Relaxed structures: P-4m2 AlInAs2(112) [zincblende (110)] on I-42d CdSnP2(110)

2 cells of AlInAs2(112) on 2 of CdSnP2(110), with [11-1] along [1-10]; the film is strained by +0.6% and −1.2% in the plane and +0.5% along its normal. The learned potential PET-MAD placed the film on the substrate, for up to three pairs of terminations. DFT then relaxed up to 6 Å on each side of the interface, with the rest of the substrate held and the rest of the film rigid, and the same atoms of each slab alone.

The interface (22 Al, 44 As, 22 Cd, 22 In, 44 P and 22 Sn atoms), relaxed in r2SCAN+rVV10:
176
Lattice="4.8981 6.7749 0 -9.371 6.7749 0 0 0 57.6" pbc="T T F"
P -4.746 6.079 6.555
P 2.388 6.079 6.555
P -0.136 2.598 6.828
P -2.372 9.373 6.828
Cd -4.974 3.69 7.329
Cd 2.161 3.69 7.329
Sn -2.649 6.942 7.352
Sn 4.486 6.942 7.352
Cd -5.749 6.757 8.865
Cd 1.385 6.757 8.865
Sn -1.154 3.425 8.982
P -8.188 5.945 8.977
P -1.054 5.945 8.977
Sn -3.391 10.2 8.982
P -3.514 2.551 9.064
P -5.75 9.326 9.064
Cd -0.013 0.014 11.125
P 0.04 2.584 11.058
Sn 2.427 3.386 11.113
P -4.672 5.911 11.091
P 2.462 5.911 11.091
Cd -2.25 6.789 11.125
P -2.197 9.359 11.058
Sn 0.19 10.161 11.113
P -5.77 9.289 13.15
P 1.365 9.289 13.15
Cd -1.118 3.388 13.183
P -8.18 5.955 13.215
P -1.046 5.955 13.215
Sn -5.804 6.775 13.183
Sn 1.331 6.775 13.183
Cd -3.355 10.162 13.183
P -4.613 5.955 15.24
P 2.521 5.955 15.24
Sn 0 0 15.273
P 0.034 2.514 15.305
Cd -4.686 3.388 15.273
Cd 2.449 3.387 15.273
Sn -2.237 6.775 15.273
P -2.203 9.289 15.305
P -1.084 5.902 17.33
P -3.321 12.676 17.33
P -3.495 2.567 17.395
Sn -1.118 3.388 17.363
Cd -5.804 6.775 17.363
Cd 1.331 6.775 17.363
P -5.731 9.342 17.395
Sn -3.355 10.162 17.363
P 0.072 2.567 19.42
P -2.164 9.342 19.42
Cd 0 0 19.453
Sn -4.686 3.388 19.453
Sn 2.449 3.387 19.453
P -4.652 5.902 19.485
P 2.483 5.901 19.485
Cd -2.237 6.775 19.453
Cd -1.118 3.388 21.543
Sn -5.804 6.775 21.543
Sn 1.331 6.775 21.543
P -5.77 9.289 21.51
P 1.365 9.289 21.51
Cd -3.355 10.162 21.543
P -8.18 5.955 21.575
P -1.046 5.955 21.575
Cd 2.44 3.395 23.616
P -4.611 5.94 23.594
P 2.51 5.957 23.599
Sn -2.242 6.771 23.62
Sn 4.889 6.772 23.626
Cd 0.213 10.153 23.631
P 0.03 2.517 23.688
P -2.203 9.29 23.669
Sn -1.151 3.4 25.729
P -1.092 5.913 25.677
Cd 1.325 6.75 25.728
Cd -5.781 6.756 25.713
P -5.752 9.315 25.727
Sn -3.376 10.164 25.718
P -3.293 12.679 25.659
P -3.514 2.551 25.766
P 0.03 2.562 27.837
Sn -4.652 3.481 27.805
P 2.541 5.876 27.769
Cd -2.311 6.704 27.78
P -2.11 9.292 27.75
Sn -6.909 10.174 27.791
Cd -4.459 13.518 27.761
P -4.737 5.963 27.886
Al -1.051 3.353 29.845
As -1.014 5.766 29.836
As -5.651 9.123 29.846
As -3.417 2.546 29.935
As -8.136 6.033 29.948
Al -5.788 6.635 29.873
In 1.404 6.668 29.858
In -3.242 10.217 29.857
As 0.076 2.406 31.829
As -4.598 5.799 31.86
Al -9.29 6.721 31.969
In -2.145 6.706 31.958
As -2.064 9.326 32.024
In -6.857 10.136 31.963
Al 0.265 10.119 31.959
As 2.639 5.974 32.056
As 1.421 9.205 33.932
In -1.029 3.356 34.014
In -5.722 6.734 34.026
Al 1.406 6.742 34.036
Al -3.275 10.12 34.023
As -3.266 12.583 33.953
As -0.925 5.966 34.141
As -5.615 9.348 34.124
As 2.537 5.828 36.022
As -2.149 9.215 36.022
In -4.598 3.36 36.112
In -9.284 6.748 36.112
Al -2.149 6.748 36.112
Al -6.834 10.135 36.112
As 0.194 2.587 36.201
As -4.492 5.974 36.201
As -1.021 5.84 38.11
As -5.707 9.228 38.11
Al -1.022 3.373 38.2
Al -5.707 6.76 38.2
In 1.427 6.76 38.2
In -3.258 10.148 38.2
As -3.365 2.599 38.289
As -8.05 5.987 38.289
As 0.106 2.465 40.198
As -4.58 5.853 40.198
Al -4.58 3.385 40.288
Al -9.265 6.773 40.288
In -2.131 6.773 40.288
In -6.816 10.16 40.288
As 2.661 5.999 40.377
As -2.025 9.387 40.377
As 1.446 9.253 42.286
As -3.24 12.64 42.286
In -1.003 3.398 42.376
In -5.689 6.785 42.376
Al 1.446 6.785 42.376
Al -3.24 10.173 42.376
As -0.897 6.012 42.465
As -5.583 9.399 42.465
As 2.573 5.878 44.374
As -2.112 9.265 44.374
In -4.562 3.411 44.464
In -9.247 6.798 44.464
Al -2.113 6.798 44.464
Al -6.798 10.185 44.464
As 0.23 2.637 44.553
As -4.456 6.024 44.553
Al -0.992 3.436 46.529
As -1.021 5.911 46.486
Al -5.678 6.823 46.529
In 1.437 6.819 46.52
As -5.706 9.298 46.486
In -3.249 10.206 46.52
As -3.341 2.662 46.654
As -8.027 6.049 46.654
As 0.158 2.514 48.519
As -4.528 5.901 48.519
Al -4.545 3.433 48.7
As 2.697 6.059 48.702
Al -9.23 6.82 48.7
In -2.072 6.827 48.748
As -1.988 9.446 48.702
In -6.758 10.215 48.748
Al 1.143 7.107 50.24
Al -3.543 10.495 50.24
In -1.328 3.679 50.288
In -6.013 7.067 50.288
As -3.664 2.679 50.869
As -8.35 6.066 50.869
As -0.935 6.144 51.045
As -5.621 9.531 51.045

The strained slab of P-4m2 AlInAs2(112) [zincblende (110)] alone (22 Al, 44 As and 22 In atoms), relaxed in r2SCAN+rVV10:
88
Lattice="4.8981 6.7749 0 -9.371 6.7749 0 0 0 34.56" pbc="T T F"
As -1.139 5.83 6.521
As -5.825 9.218 6.521
As -3.609 2.759 6.679
As -8.295 6.146 6.679
Al -1.416 3.564 7.348
Al -6.101 6.951 7.348
In 1.072 7 7.251
In -3.614 10.387 7.251
In -2.148 6.721 8.805
In -6.834 10.108 8.805
As 0.078 2.417 8.874
Al -4.602 3.334 8.863
As -4.607 5.805 8.874
Al -9.287 6.722 8.863
As 2.638 5.95 9.038
As -2.048 9.337 9.038
As 1.401 9.21 10.912
As -3.285 12.598 10.912
In -1.052 3.381 11.048
Al 1.4 6.736 11.036
In -5.738 6.768 11.048
Al -3.285 10.124 11.036
As -0.961 5.997 11.068
As -5.647 9.385 11.068
As 2.537 5.828 13.013
As -2.149 9.215 13.013
In -4.598 3.36 13.103
In -9.284 6.748 13.103
Al -2.149 6.748 13.103
Al -6.834 10.135 13.103
As 0.194 2.587 13.192
As -4.492 5.974 13.192
As -1.021 5.84 15.101
As -5.707 9.228 15.101
Al -1.022 3.373 15.191
Al -5.707 6.76 15.191
In 1.427 6.76 15.191
In -3.258 10.148 15.191
As -3.365 2.599 15.28
As -8.05 5.987 15.28
As 0.106 2.465 17.189
As -4.58 5.853 17.189
Al -4.58 3.385 17.279
Al -9.265 6.773 17.279
In -2.131 6.773 17.279
In -6.816 10.16 17.279
As 2.661 5.999 17.368
As -2.025 9.387 17.368
As 1.446 9.253 19.277
As -3.24 12.64 19.277
In -1.003 3.398 19.366
In -5.689 6.785 19.366
Al 1.446 6.785 19.366
Al -3.24 10.173 19.366
As -0.897 6.012 19.456
As -5.583 9.399 19.456
As 2.573 5.878 21.365
As -2.112 9.265 21.365
As 0.23 2.637 21.544
In -4.562 3.411 21.454
As -4.456 6.024 21.544
In -9.247 6.798 21.454
Al -2.113 6.798 21.454
Al -6.798 10.185 21.454
Al -0.992 3.436 23.52
As -1.021 5.911 23.476
Al -5.678 6.823 23.52
In 1.437 6.819 23.511
As -5.706 9.298 23.476
In -3.249 10.206 23.511
As -3.341 2.662 23.645
As -8.027 6.049 23.645
As 0.158 2.514 25.509
As -4.528 5.901 25.509
Al -4.545 3.433 25.691
As 2.697 6.059 25.693
Al -9.23 6.82 25.691
In -2.072 6.827 25.739
As -1.988 9.446 25.693
In -6.758 10.215 25.739
Al 1.143 7.107 27.231
Al -3.543 10.495 27.231
In -1.328 3.679 27.279
In -6.013 7.067 27.279
As -3.664 2.679 27.86
As -8.35 6.066 27.86
As -0.935 6.144 28.036
As -5.621 9.531 28.036
